Relaxed structures from a DFT study of In on Al's site in YAl3N4 (Cm)

They can include metastable forms and reference structures, such as a clean host or a free molecule. Learned potentials proposed many of the starting structures, and made any amorphous part.

A periodic cell (Al26InN36Y9), relaxed in r2SCAN:
72
Lattice="0 -9.8123 0 9.1326 0 5.0285 -8.6343 -4.9061 5.0669" pbc="T T T"
N 0.155 -4.908 1.323
N 0.154 -8.168 1.352
N 0.153 -1.646 1.352
Al 1.886 -8.139 2.056
Al 1.863 -4.906 2.06
Al 1.885 -1.673 2.056
Al -1.385 -8.155 2.392
Al -1.329 -4.907 2.436
Al -1.385 -1.656 2.393
N -1.385 -9.812 3.312
N 4.731 -8.18 3.394
N -1.217 -6.546 3.416
N 4.711 -4.906 3.421
N -1.217 -3.266 3.415
N 4.731 -1.63 3.394
N -4.659 -9.812 3.946
N 1.413 -8.007 3.902
N 1.274 -4.906 3.924
N 1.41 -1.802 3.903
N -4.615 -6.537 3.961
N -4.615 -3.275 3.962
Al 6.329 -8.182 4.437
Al 0.409 -6.509 4.437
Al 0.409 -3.304 4.436
Al 6.328 -1.63 4.437
Al -5.514 -11.459 4.474
In 0.428 -9.809 4.504
Al -5.513 -8.166 4.474
Al -5.511 -4.907 4.47
Al 6.317 -4.907 4.462
Y -2.75 -9.805 5.037
Y 3.283 -8.163 5.05
Y -2.687 -6.548 5.05
Y 3.188 -4.912 5.013
Y 3.283 -1.652 5.049
Y -8.607 -4.908 5.078
Y -2.687 -3.271 5.051
N -2.548 -11.437 6.387
N 3.344 -9.815 6.389
N -2.548 -8.187 6.39
N 3.361 -6.521 6.385
N -2.55 -4.907 6.388
N 3.359 -3.298 6.384
N -5.791 -11.435 6.488
N -5.792 -8.19 6.489
N 5.991 -8.163 6.453
N 0.106 -6.546 6.505
N -5.816 -4.906 6.507
N 6.037 -4.906 6.492
N 0.105 -3.266 6.504
N 5.991 -1.651 6.453
N 0.106 -9.812 6.721
Al 5.069 -9.813 7.123
Al 5.061 -6.523 7.119
Al -0.849 -4.906 7.136
Al 5.059 -3.29 7.119
Al -0.87 -11.45 7.173
Al -0.869 -8.174 7.175
Al -4.033 -11.445 7.495
Al 1.909 -9.814 7.546
Al -4.034 -8.179 7.496
Al 1.879 -6.538 7.488
Al -4.043 -4.905 7.485
Al 1.879 -3.276 7.489
N 2.018 -11.47 8.491
N 2.019 -8.157 8.491
N 2.002 -4.907 8.48
N -1.438 -11.455 9.023
N -1.438 -8.17 9.025
N -1.404 -4.905 9.01
Y 0.505 -11.452 10.077
Y 0.506 -8.175 10.077

A periodic cell (Al26InN36Y9, charge +2), relaxed in r2SCAN:
72
Lattice="0 -9.8123 0 9.1326 0 5.0285 -8.6343 -4.9061 5.0669" pbc="T T T"
N 0.137 -8.157 1.35
N 0.145 -4.912 1.296
N 0.139 -1.659 1.345
Al 1.86 -8.15 2.08
Al 1.836 -4.906 2.079
Al 1.859 -1.667 2.077
Al -1.406 -8.13 2.358
Al -1.344 -4.913 2.39
Al -1.404 -1.69 2.352
N -1.493 -9.82 3.226
N 4.713 -8.186 3.398
N -1.196 -6.538 3.39
N 4.714 -4.907 3.396
N -1.193 -3.288 3.385
N 4.723 -1.628 3.386
N -4.736 -9.814 3.95
N 1.393 -8.031 3.918
N 1.303 -4.909 3.946
N 1.392 -1.783 3.918
N -4.558 -6.511 3.991
N -4.555 -3.301 3.993
Al 6.332 -8.177 4.44
Al 0.428 -6.509 4.444
Al 6.331 -4.908 4.445
Al 0.43 -3.309 4.442
Al 6.336 -1.635 4.435
In 0.371 -9.813 4.466
Al -5.486 -4.905 4.482
Al -5.459 -11.556 4.594
Al -5.464 -8.068 4.59
Y -2.619 -6.507 5.046
Y 3.234 -4.904 5.038
Y -2.612 -3.28 5.046
Y -2.728 -9.805 5.054
Y 3.272 -8.171 5.074
Y -8.573 -4.91 5.087
Y 3.283 -1.638 5.062
N -2.659 -11.465 6.388
N 3.516 -9.815 6.371
N -2.656 -8.139 6.384
N 6.011 -8.126 6.438
N 3.352 -6.522 6.401
N -2.566 -4.893 6.417
N 3.353 -3.28 6.399
N 6.013 -1.689 6.431
N -5.826 -11.451 6.53
N -0.352 -9.81 6.486
N -5.824 -8.18 6.53
N 0.071 -6.554 6.512
N -5.851 -4.908 6.511
N 6.016 -4.907 6.474
N 0.069 -3.256 6.509
Al 5.245 -9.815 7.089
Al 5.065 -6.519 7.129
Al 5.066 -3.292 7.128
Al -0.94 -11.471 7.16
Al -0.941 -8.149 7.159
Al -0.854 -4.903 7.173
Al -4.11 -11.457 7.516
Al -4.108 -8.17 7.51
Al 1.869 -6.546 7.49
Al -4.083 -4.902 7.479
Al 1.869 -3.265 7.484
Al 2.647 -9.81 7.928
N 2.11 -11.49 8.524
N 2.105 -8.135 8.53
N 2.018 -4.904 8.465
N -1.435 -11.457 9.006
N -1.441 -8.169 9.002
N -1.392 -4.904 9.035
Y 0.526 -11.45 10.041
Y 0.515 -8.182 10.042

A periodic cell (Al26InN36Y9, charge -2), relaxed in r2SCAN:
72
Lattice="0 -9.8123 0 9.1326 0 5.0285 -8.6343 -4.9061 5.0669" pbc="T T T"
Y 0.003 -9.811 0.084
N 0.143 -4.906 1.274
N 0.151 -8.127 1.379
N 0.144 -1.689 1.366
Al 1.844 -4.901 2.032
Al 1.898 -8.113 2.086
Al 1.885 -1.686 2.086
Al -1.492 -8.117 2.273
Al -1.497 -1.701 2.265
Al -1.324 -4.904 2.421
N -1.995 -9.816 2.762
N 4.719 -8.184 3.345
N -1.228 -6.559 3.384
N 4.7 -4.909 3.446
N -1.231 -3.248 3.387
N 4.711 -1.629 3.35
N 1.544 -7.948 3.922
N 1.198 -4.893 3.886
N 1.502 -1.811 3.925
N -4.621 -9.81 4.023
N 7.169 -6.557 3.964
N -4.571 -6.515 3.979
N -4.574 -3.297 3.972
N 7.165 -3.259 3.958
Al 6.301 -8.162 4.4
Al 0.412 -6.549 4.408
Al 0.408 -3.247 4.41
Al 6.296 -1.656 4.4
Al -5.446 -11.455 4.516
Al -5.447 -8.169 4.519
Al -5.502 -4.907 4.495
Al 6.304 -4.908 4.479
In 0.367 -9.772 4.596
Y -2.555 -9.815 4.935
Y 3.11 -4.919 4.966
Y -2.65 -13.069 5.063
Y 3.385 -8.17 5.126
Y -2.642 -6.569 5.065
Y 3.361 -1.652 5.117
N 5.885 -8.014 6.306
N 5.884 -1.807 6.304
N -2.535 -11.4 6.383
N -2.545 -8.234 6.389
N 3.324 -6.467 6.402
N -2.54 -4.912 6.388
N 3.317 -3.359 6.39
N -5.779 -11.423 6.502
N 3.436 -9.823 6.476
N -5.786 -8.193 6.508
N 0.102 -6.549 6.531
N -5.832 -4.904 6.501
N 6.038 -4.908 6.5
N 0.1 -3.263 6.531
Al 5.034 -6.475 7.106
Al 5.029 -3.341 7.1
Al -0.852 -11.406 7.205
N 0.198 -9.819 7.157
Al 5.27 -9.818 7.175
Al -0.856 -8.228 7.198
Al -0.845 -4.908 7.158
Al -4.029 -11.426 7.481
Al -4.036 -8.201 7.485
Al 1.878 -6.527 7.521
Al -4.061 -4.908 7.463
Al 1.877 -3.293 7.52
Al 2.015 -9.818 7.663
N 2.114 -11.527 8.544
N 2.115 -8.108 8.542
N 1.983 -4.91 8.539
N -1.413 -4.909 9.024
Y 0.512 -11.449 10.016
Y 0.508 -8.179 10.009

A periodic cell (Al26InN36Y9, charge -4), relaxed in r2SCAN:
72
Lattice="0 -9.8123 0 9.1326 0 5.0285 -8.6343 -4.9061 5.0669" pbc="T T T"
Y 0.01 -9.757 0.094
N 0.088 -4.692 1.344
N 0.176 -1.66 1.347
N 0.205 -8.089 1.418
Al 1.96 -1.676 1.977
Al 2.009 -8.086 2.056
Al -1.493 -8.108 2.268
Al -1.462 -1.704 2.281
Al -1.405 -4.828 2.443
Al 1.534 -4.22 2.388
N -1.927 -9.816 2.747
N 4.796 -8.199 3.347
N -1.341 -6.518 3.273
N 4.648 -1.633 3.416
N 4.657 -4.964 3.463
N -1.308 -3.183 3.495
N 1.742 -2.703 3.544
N 1.726 -7.745 3.869
N -4.594 -3.353 3.859
N -4.504 -9.865 4.02
N -4.538 -6.539 3.955
N 7.101 -3.27 3.973
N 7.213 -0.025 3.996
N 7.269 -6.556 4.051
N 0.917 -5.017 4.073
Al 6.348 -8.156 4.424
Al 0.292 -6.707 4.357
Al -5.399 -11.494 4.477
Al -5.382 -8.232 4.483
Al -5.476 -4.943 4.462
Al 6.277 -4.922 4.492
Al 6.234 -1.673 4.456
In 0.518 -9.561 4.635
Al 0.295 -3.334 4.562
Y 2.961 -4.966 4.905
Y 3.063 -11.448 4.988
Y -2.424 -9.808 4.955
Y -2.787 -13.06 5.125
Y -8.504 -11.33 5.133
Y 3.463 -8.219 5.14
Y -2.619 -6.629 5.058
N -5.566 -11.66 6.344
N 5.89 -8.032 6.298
N 3.266 -3.345 6.304
N 5.942 -1.829 6.347
N -2.445 -11.391 6.423
N -2.628 -8.259 6.439
N -5.736 -8.154 6.359
N 3.334 -6.471 6.396
N -2.52 -4.954 6.385
N 3.493 -9.901 6.487
N -5.774 -4.931 6.489
N 6.008 -4.894 6.473
N 0.116 -13.076 6.611
N 0.088 -6.572 6.704
Al 4.979 -3.34 7.015
Al 5.05 -6.471 7.095
Al 5.304 -9.882 7.185
N 0.175 -9.779 7.213
Al -0.911 -8.218 7.191
Al -0.844 -4.944 7.206
Al -0.802 -11.404 7.286
Al -4.026 -11.447 7.446
Al -4.116 -8.23 7.509
Al 1.896 -6.558 7.528
Al -4.026 -4.934 7.496
Al 1.916 -3.308 7.544
Al 2.026 -9.838 7.625
N 2.175 -8.157 8.521
N 2.108 -11.527 8.555
N 2 -4.936 8.559
Y 0.49 -8.102 9.91

A periodic cell (Al26InN36Y9, charge -3, atomic moments summing to 0.5 μB), relaxed in r2SCAN:
72
Lattice="0 -9.8123 0 9.1326 0 5.0285 -8.6343 -4.9061 5.0669" pbc="T T T"
N 0.148 -4.978 1.178
N 0.149 -1.655 1.237
N 0.143 -8.13 1.295
Al 1.867 -4.952 1.924
Al 1.892 -8.122 2.012
Al 1.896 -1.657 1.959
Al -1.522 -1.684 2.124
Al -1.482 -8.14 2.233
Al -1.379 -4.958 2.269
N -1.903 -9.839 2.82
N -1.307 -3.274 3.094
N -1.246 -6.565 3.327
N 4.666 -8.195 3.403
N 4.639 -1.644 3.367
N 4.613 -4.89 3.466
N 1.218 -4.915 3.74
N 1.482 -7.984 3.847
N 1.48 -1.812 3.776
N -4.552 -9.798 4.032
N -4.479 -6.536 4.01
N -4.464 -3.304 4.02
Al 0.348 -3.269 3.986
N 7.079 -3.255 4.035
N 7.074 -9.87 4.08
N 6.977 -6.52 4.092
Al 0.405 -6.531 4.258
In 0.342 -9.831 4.524
Al -5.396 -8.167 4.52
Al 6.224 -8.183 4.48
Al -5.396 -4.922 4.547
Al 6.201 -4.887 4.537
Al 6.202 -1.669 4.453
Al -5.342 -11.46 4.574
Y -2.541 -9.834 4.991
Y 3.034 -4.897 5.001
Y -2.455 -3.259 5.037
Y 3.261 -11.469 5.125
Y 3.287 -8.184 5.125
Y -2.558 -6.557 5.114
N 5.807 -1.769 6.343
N -2.532 -11.434 6.42
N -2.552 -8.241 6.426
N 5.854 -8.066 6.389
N 3.312 -6.476 6.391
N -2.538 -4.877 6.431
N 3.279 -3.347 6.438
N -5.725 -11.447 6.511
N 3.389 -9.827 6.469
N -5.783 -8.204 6.46
N -5.79 -4.899 6.499
N 5.952 -4.922 6.503
N 0.086 -6.539 6.664
Al 5.012 -6.499 7.13
Al 5.013 -3.332 7.144
Al 5.263 -9.822 7.205
Al -0.888 -8.248 7.29
Al -0.893 -4.876 7.321
Al -0.923 -11.439 7.389
N 0.083 -13.064 7.466
Al -4.025 -11.445 7.532
N 0.154 -9.85 7.458
Al -4.077 -8.201 7.494
Al -4.067 -4.901 7.497
Al 1.908 -6.529 7.566
Al 1.938 -13.108 7.706
Al 2.03 -9.834 7.724
N 2.259 -11.49 8.628
N 2.176 -8.112 8.552
N 2.149 -4.966 8.609
Y 0.462 -11.485 9.849
Y 0.497 -8.221 9.947
Y 0.485 -14.686 10.034

A periodic cell (Al26InN36Y9, charge -1, atomic moments summing to 0.7 μB), relaxed in r2SCAN:
72
Lattice="0 -9.8123 0 9.1326 0 5.0285 -8.6343 -4.9061 5.0669" pbc="T T T"
Y 0.003 -9.813 0.066
N 0.145 -4.907 1.297
N 0.155 -8.143 1.377
N 0.152 -1.67 1.373
Al 1.848 -4.905 2.049
Al 1.893 -8.13 2.08
Al 1.888 -1.676 2.08
Al -1.462 -8.109 2.301
Al -1.463 -1.705 2.299
Al -1.328 -4.905 2.429
N -1.847 -9.814 2.904
N 4.717 -8.18 3.367
N -1.225 -6.553 3.402
N 4.711 -4.907 3.432
N -1.226 -3.258 3.402
N 4.715 -1.632 3.369
N 1.473 -8.001 3.926
N 1.231 -4.901 3.905
N 1.456 -1.791 3.926
N -4.624 -9.81 4.016
N -4.599 -6.524 3.968
N -4.6 -3.288 3.966
Al 6.313 -8.163 4.407
Al 0.41 -6.535 4.429
Al 0.408 -3.271 4.43
Al 6.312 -1.651 4.407
Al -5.472 -11.454 4.502
Al -5.475 -8.17 4.503
Al -5.515 -4.907 4.486
Al 6.317 -4.907 4.467
In 0.403 -9.798 4.567
Y -2.625 -9.813 4.989
Y 3.145 -4.914 4.983
Y 3.347 -8.181 5.113
Y -2.673 -6.554 5.058
Y -2.676 -3.264 5.057
Y 3.338 -1.638 5.108
N 5.928 -8.055 6.347
N 5.928 -1.761 6.346
N -2.537 -11.423 6.388
N -2.541 -8.206 6.392
N 3.33 -6.485 6.393
N -2.548 -4.909 6.389
N 3.327 -3.336 6.388
N -5.79 -11.431 6.505
N 3.45 -9.819 6.465
N -5.793 -8.191 6.507
N 0.101 -6.546 6.516
N -5.827 -4.905 6.506
N 6.035 -4.906 6.495
N 0.1 -3.267 6.515
N 0.175 -9.815 6.923
Al 5.037 -6.49 7.106
Al -0.85 -4.907 7.147
Al 5.034 -3.323 7.104
Al -0.853 -11.431 7.187
Al 5.271 -9.814 7.187
Al -0.854 -8.197 7.186
Al -4.032 -11.434 7.486
Al -4.035 -8.191 7.488
Al 1.873 -6.53 7.507
Al -4.056 -4.907 7.474
Al 1.872 -3.285 7.507
Al 1.994 -9.815 7.605
N 2.073 -11.495 8.52
N 2.071 -8.135 8.519
N 1.98 -4.908 8.519
N -1.437 -11.455 9.022
N -1.437 -8.172 9.021
N -1.412 -4.907 9.016
Y 0.518 -8.169 10.05
Y 0.518 -11.456 10.051

A periodic cell (Al26InN36Y9, charge +1, atomic moments summing to 0.7 μB), relaxed in r2SCAN:
72
Lattice="0 -9.8123 0 9.1326 0 5.0285 -8.6343 -4.9061 5.0669" pbc="T T T"
Y 0.024 -9.812 0.018
N 0.156 -8.154 1.343
N 0.159 -4.91 1.296
N 0.158 -1.661 1.339
Al 1.87 -8.149 2.065
Al 1.848 -4.906 2.069
Al 1.871 -1.662 2.065
Al -1.381 -8.126 2.37
Al -1.324 -4.909 2.41
Al -1.379 -1.691 2.369
N -1.503 -9.816 3.245
N 4.708 -8.178 3.417
N -1.205 -6.534 3.405
N 4.707 -4.906 3.42
N -1.203 -3.283 3.404
N 4.711 -1.633 3.415
N -4.771 -9.811 3.932
N 1.375 -8.025 3.906
N 1.286 -4.905 3.929
N 1.375 -1.783 3.905
N -4.584 -6.511 3.976
N -4.581 -3.299 3.977
In 0.338 -9.811 4.437
Al 6.321 -8.175 4.44
Al 0.407 -6.503 4.438
Al 0.408 -3.307 4.437
Al 6.321 -1.635 4.438
Al -5.505 -4.905 4.486
Al 6.316 -4.905 4.451
Al -5.481 -11.562 4.588
Al -5.481 -8.062 4.587
Y -2.803 -9.809 5.03
Y -2.654 -6.521 5.044
Y 3.206 -4.907 5.028
Y -2.65 -3.286 5.044
Y 3.248 -8.172 5.062
Y 3.251 -1.646 5.058
N -2.618 -11.451 6.374
N 3.52 -9.817 6.365
N -2.617 -8.168 6.372
N 6.032 -8.127 6.441
N 3.366 -6.528 6.393
N -2.549 -4.903 6.416
N 3.366 -3.288 6.393
N 6.034 -1.686 6.44
N -5.795 -11.446 6.529
N -0.314 -9.809 6.524
N -5.795 -8.179 6.528
N 0.1 -6.547 6.517
N -5.821 -4.905 6.518
N 6.037 -4.907 6.482
N 0.1 -3.261 6.516
Al 5.249 -9.813 7.07
Al 5.071 -6.519 7.116
Al 5.072 -3.294 7.115
Al -0.938 -11.503 7.168
Al -0.938 -8.116 7.168
Al -0.85 -4.903 7.163
Al -4.067 -11.451 7.524
Al -4.065 -8.173 7.523
Al 1.891 -6.538 7.497
Al -4.051 -4.905 7.499
Al 1.891 -3.277 7.497
Al 2.649 -9.814 7.92
N 2.095 -11.483 8.524
N 2.094 -8.144 8.524
N 2.009 -4.907 8.487
N -1.444 -11.454 9.007
N -1.445 -8.168 9.007
N -1.413 -4.904 9.024
Y 0.511 -11.452 10.046
Y 0.509 -8.179 10.046

A periodic cell (Al26InN36Y9), relaxed in r2SCAN:
72
Lattice="0 -9.8123 0 9.1326 0 5.0285 -8.6343 -4.9061 5.0669" pbc="T T T"
Y 0.021 -0.003 0.011
N 0.097 -8.154 1.328
N 0.096 -1.664 1.327
N 0.162 -4.909 1.356
Al 1.79 -8.159 2.067
Al 1.86 -4.908 2.094
Al 1.788 -1.657 2.066
Al -1.348 -8.172 2.459
Al -1.325 -4.909 2.451
Al -1.349 -1.645 2.459
N -1.213 -9.815 3.437
N -1.198 -6.54 3.439
N 4.737 -4.91 3.414
N -1.199 -3.277 3.439
N 4.738 -8.014 3.548
N 4.736 -1.802 3.547
N 1.278 -8.179 3.933
N 1.278 -1.636 3.932
N -4.624 -9.813 3.98
N -4.649 -6.527 3.967
N 1.307 -4.907 3.964
N -4.647 -3.287 3.966
Al -5.568 -4.907 4.44
Al 6.345 -4.907 4.446
Al -5.513 -11.453 4.477
Al 0.399 -9.814 4.451
Al -5.516 -8.175 4.476
Al 6.355 -8.146 4.505
Al 0.407 -6.539 4.47
Al 0.406 -3.278 4.47
Al 6.352 -1.668 4.505
Y -2.703 -6.56 5.022
Y 3.253 -4.911 5.026
Y -2.703 -3.26 5.024
Y 3.185 -11.463 5.062
Y -8.602 -11.433 5.053
Y -2.692 -9.814 5.06
Y -8.602 -8.197 5.053
Y 3.187 -8.168 5.061
N -2.421 -4.911 6.306
N -2.554 -11.46 6.399
N 3.38 -9.815 6.387
N -2.556 -8.171 6.4
N 3.367 -6.532 6.389
N -6.019 -4.908 6.414
N 3.366 -3.288 6.389
N -5.818 -11.456 6.522
N 0.116 -9.813 6.497
N -5.818 -8.172 6.522
N 6.037 -8.174 6.528
N 0.139 -6.56 6.509
N 6.035 -4.908 6.496
N 0.14 -3.256 6.509
N 6.035 -1.641 6.528
Al -0.845 -11.452 7.137
Al 5.074 -9.813 7.137
Al -0.848 -8.175 7.137
Al 5.066 -6.541 7.126
Al -0.79 -4.908 7.142
Al 5.065 -3.275 7.123
Al -4.035 -11.417 7.51
Al 1.891 -9.815 7.487
Al -4.037 -8.214 7.511
Al 1.882 -6.548 7.482
In -4.092 -4.906 7.524
Al 1.882 -3.268 7.484
N 1.963 -4.909 8.443
N 2.02 -11.446 8.467
N 2.018 -8.183 8.466
N -1.386 -11.434 9.012
N -1.387 -8.19 9.012
N -1.434 -4.907 9.016

A periodic cell (Al26InN36Y9, charge +2), relaxed in r2SCAN:
72
Lattice="0 -9.8123 0 9.1326 0 5.0285 -8.6343 -4.9061 5.0669" pbc="T T T"
Y -0.039 -9.813 0.116
N 0.126 -8.145 1.38
N 0.15 -4.908 1.415
N 0.128 -1.671 1.38
Al 1.833 -8.109 2.092
Al 1.863 -4.907 2.119
Al 1.835 -1.702 2.091
Al -1.331 -8.141 2.535
Al -1.359 -4.907 2.489
Al -1.331 -1.674 2.534
In 5.13 -9.812 2.855
N -1.213 -9.813 3.446
N 4.798 -4.909 3.368
N -1.3 -3.303 3.55
N 4.808 -7.921 3.643
N -1.3 -6.509 3.552
N 4.807 -1.893 3.639
N 1.26 -8.159 3.934
N -4.662 -6.58 3.868
N -4.658 -3.228 3.865
N 1.261 -1.649 3.932
N -4.554 -9.81 3.973
N 1.305 -4.904 3.984
Al -5.512 -4.904 4.35
Al -5.476 -11.414 4.446
Al 0.4 -9.811 4.443
Al -5.478 -8.21 4.446
Al 6.392 -4.905 4.431
Al 0.379 -6.525 4.479
Al 0.38 -3.284 4.477
Al 6.411 -7.992 4.598
Al 6.41 -1.819 4.598
Y 3.175 -11.457 5.048
Y 3.175 -8.173 5.049
Y 3.289 -4.908 4.993
Y -8.541 -11.419 5.085
Y -2.646 -9.817 5.092
Y -8.541 -8.21 5.086
Y -2.868 -6.405 5.145
Y -2.865 -3.417 5.147
N -4.449 -4.893 6.064
N -2.55 -11.564 6.365
N 3.418 -9.816 6.384
N -2.549 -8.07 6.364
N 3.397 -6.531 6.358
N -5.96 -4.904 6.375
N 3.398 -3.287 6.359
N -5.795 -11.446 6.522
N 0.102 -9.813 6.474
N -5.794 -8.178 6.522
N 6.105 -8.167 6.521
N 0.17 -6.563 6.5
N 6.053 -4.906 6.462
N 0.172 -3.248 6.501
N 6.107 -1.644 6.521
Al -0.821 -11.464 7.124
Al 5.122 -9.812 7.128
Al -0.821 -8.162 7.123
Al 5.106 -6.551 7.085
Al 5.109 -3.26 7.084
Al -0.132 -4.906 7.366
Al 1.969 -13.004 7.479
Al -4.028 -11.415 7.495
Al 1.901 -9.815 7.466
Al -4.028 -8.216 7.495
Al 1.969 -6.624 7.48
N 1.776 -4.908 8.363
N 2.043 -11.415 8.467
N 2.042 -8.214 8.466
N -1.431 -4.905 8.864
N -1.305 -11.402 8.997
N -1.305 -8.22 8.997

A periodic cell (Al26InN36Y9, charge -2), relaxed in r2SCAN:
72
Lattice="0 -9.8123 0 9.1326 0 5.0285 -8.6343 -4.9061 5.0669" pbc="T T T"
N 0.062 -8.142 1.347
N 0.041 -1.71 1.335
N 0.149 -4.918 1.4
Al 1.778 -1.616 2.03
Al 1.803 -8.244 2.05
Al 1.862 -4.915 2.11
Al -1.354 -8.162 2.492
Al -1.37 -4.912 2.458
Al -1.367 -1.666 2.486
In 4.344 -9.789 2.671
N -1.222 -9.823 3.444
N 4.773 -4.898 3.376
N -1.254 -6.518 3.477
N -1.255 -3.308 3.48
N 4.852 -1.976 3.649
N 4.871 -7.791 3.69
N 1.199 -8.155 3.926
N -4.65 -6.534 3.926
N -4.656 -3.29 3.928
N 1.209 -1.664 3.911
N -4.637 -9.815 3.967
N 7.231 -9.805 4.009
N 1.319 -4.91 3.983
Al -5.627 -4.917 4.326
Al -5.515 -11.464 4.448
Al 0.388 -9.817 4.449
Al -5.517 -8.167 4.448
Al 6.377 -4.905 4.417
Al 0.374 -6.528 4.476
Al 0.376 -3.291 4.473
Al 6.414 -1.69 4.545
Al 6.427 -8.107 4.563
Y 3.19 -8.207 4.94
Y 3.188 -1.6 4.941
Y -2.706 -9.813 5.039
Y 3.304 -4.912 5.015
Y -8.542 -11.433 5.077
Y -8.564 -8.226 5.062
Y -2.753 -6.498 5.088
Y -8.527 -4.921 5.103
Y -2.755 -3.302 5.088
N -6.278 -4.94 6.101
N 3.344 -3.255 6.344
N -2.535 -11.443 6.38
N 3.389 -9.81 6.369
N -2.539 -8.176 6.372
N 3.344 -6.559 6.355
N -5.819 -11.471 6.509
N 0.129 -9.812 6.486
N -5.823 -8.173 6.508
N 0.084 -6.549 6.495
N -2.549 -4.899 6.455
N 6.011 -4.907 6.462
N 0.088 -3.257 6.49
N 6.056 -8.174 6.572
N 6.043 -1.643 6.562
Al -0.83 -11.44 7.132
Al 5.068 -9.813 7.117
Al -0.836 -8.178 7.128
Al 5.04 -6.565 7.096
Al 5.037 -3.254 7.095
Al -0.857 -4.902 7.199
Al 1.848 -6.55 7.414
Al 1.849 -3.26 7.412
Al -3.998 -11.397 7.519
Al 1.909 -9.812 7.459
Al -4.003 -8.22 7.51
N 1.904 -4.903 8.312
N 2.022 -11.451 8.438
N 2.017 -8.173 8.44
N -1.283 -11.394 9.01
N -1.307 -8.214 9.003

A periodic cell (Al26InN36Y9, charge -1, atomic moments summing to 0.7 μB), relaxed in r2SCAN:
72
Lattice="0 -9.8123 0 9.1326 0 5.0285 -8.6343 -4.9061 5.0669" pbc="T T T"
N 0.079 -8.139 1.326
N 0.079 -1.688 1.327
N 0.161 -4.913 1.38
Al 1.786 -8.183 2.051
Al 1.867 -4.913 2.102
Al 1.787 -1.642 2.052
Al -1.349 -8.164 2.466
Al -1.344 -4.911 2.455
Al -1.349 -1.659 2.468
In 4.423 -9.817 2.598
N -1.201 -9.817 3.426
N 4.765 -4.912 3.394
N -1.225 -6.53 3.459
N -1.224 -3.294 3.461
N 4.824 -7.905 3.589
N 4.822 -1.919 3.591
N 1.246 -8.161 3.919
N -4.641 -6.534 3.944
N -4.643 -3.287 3.945
N 1.244 -1.659 3.919
N -4.62 -9.816 3.971
N 1.319 -4.911 3.973
N 7.238 -0.003 3.989
Al 0.407 -9.816 4.441
Al -5.582 -4.912 4.382
Al 6.37 -4.909 4.428
Al -5.507 -11.458 4.459
Al -5.506 -8.175 4.459
Al 6.401 -8.132 4.524
Al 0.395 -6.533 4.472
Al 0.396 -3.289 4.472
Al 6.401 -1.688 4.524
Y -2.684 -9.819 5.035
Y 3.2 -8.21 4.984
Y 3.288 -4.909 5.02
Y 3.199 -1.612 4.983
Y -8.572 -11.424 5.055
Y -8.571 -8.214 5.055
Y -2.722 -6.528 5.064
Y -8.545 -4.914 5.095
Y -2.723 -3.293 5.063
N -6.128 -4.913 6.265
N -2.534 -11.45 6.376
N 3.393 -9.817 6.384
N -2.534 -8.186 6.377
N 3.363 -6.555 6.359
N -2.504 -4.912 6.405
N 3.362 -3.265 6.361
N -5.814 -11.464 6.513
N 0.135 -9.816 6.485
N -5.813 -8.174 6.514
N 6.05 -8.174 6.541
N 0.115 -6.554 6.5
N 6.029 -4.909 6.475
N 0.115 -3.265 6.5
N 6.05 -1.646 6.541
Al -0.831 -11.448 7.127
Al 5.078 -9.817 7.122
Al -0.831 -8.183 7.128
Al 5.057 -6.554 7.106
Al 5.056 -3.265 7.107
Al -0.829 -4.91 7.174
Al 1.875 -6.553 7.44
Al 1.874 -3.267 7.443
Al -4.006 -11.402 7.5
Al 1.909 -9.816 7.471
Al -4.007 -8.234 7.501
N 1.949 -4.911 8.377
N 2.027 -11.453 8.452
N 2.028 -8.178 8.45
N -1.332 -11.418 9.003
N -1.33 -8.211 9.004

A periodic cell (Al26InN36Y9, charge +1, atomic moments summing to 0.7 μB), relaxed in r2SCAN:
72
Lattice="0 -9.8123 0 9.1326 0 5.0285 -8.6343 -4.9061 5.0669" pbc="T T T"
Y 0.103 -9.813 0.115
N 0.092 -8.126 1.381
N 0.15 -4.907 1.416
N 0.094 -1.688 1.382
Al 1.802 -8.107 2.098
Al 1.862 -4.906 2.126
Al 1.803 -1.704 2.097
Al -1.351 -8.148 2.533
Al -1.355 -4.906 2.501
Al -1.35 -1.666 2.534
N 4.791 -4.907 3.378
N -1.218 -9.812 3.461
N 4.851 -7.979 3.616
N -1.298 -6.516 3.553
N -1.299 -3.296 3.552
N 4.851 -1.834 3.615
N -4.666 -6.584 3.846
N -4.666 -3.226 3.841
N 1.263 -8.162 3.948
N 1.262 -1.647 3.945
N -4.567 -9.811 3.98
N 1.29 -4.905 3.99
Al -5.494 -4.905 4.33
Al -5.482 -11.424 4.439
Al -5.483 -8.2 4.44
Al 6.388 -4.906 4.442
Al 0.394 -9.812 4.458
Al 0.373 -6.533 4.495
Al 0.373 -3.279 4.495
Al 6.435 -8.043 4.611
Al 6.436 -1.768 4.612
Y 3.211 -8.195 5.012
Y 3.273 -4.91 4.994
Y 3.208 -1.626 5.011
Y -8.55 -11.412 5.084
Y -2.656 -9.815 5.103
Y -8.55 -8.213 5.084
Y -2.873 -6.402 5.146
Y -2.876 -3.416 5.147
N -4.58 -4.888 6.069
N 3.399 -6.554 6.325
N 3.399 -3.267 6.324
N -2.541 -11.555 6.376
N 3.405 -9.817 6.384
N -2.54 -8.075 6.375
N -6.079 -4.904 6.377
N -5.797 -11.452 6.534
N 0.104 -9.813 6.486
N -5.795 -8.172 6.533
N 6.087 -8.173 6.534
N 0.192 -6.581 6.514
N 6.051 -4.907 6.468
N 0.194 -3.233 6.513
N 6.09 -1.64 6.535
Al -0.82 -11.465 7.133
Al 5.108 -9.813 7.135
Al -0.82 -8.162 7.134
Al 5.098 -6.561 7.077
Al 5.1 -3.252 7.076
Al -0.245 -4.906 7.319
Al -4.008 -11.433 7.517
Al 1.897 -9.814 7.466
Al -4.007 -8.194 7.517
Al 1.971 -6.613 7.463
Al 1.972 -3.201 7.463
In -3.359 -4.907 7.779
N 1.856 -4.908 8.344
N 2.038 -11.421 8.467
N 2.038 -8.207 8.466
N -1.312 -11.408 9.01
N -1.312 -8.215 9.01
N -1.359 -4.905 8.973
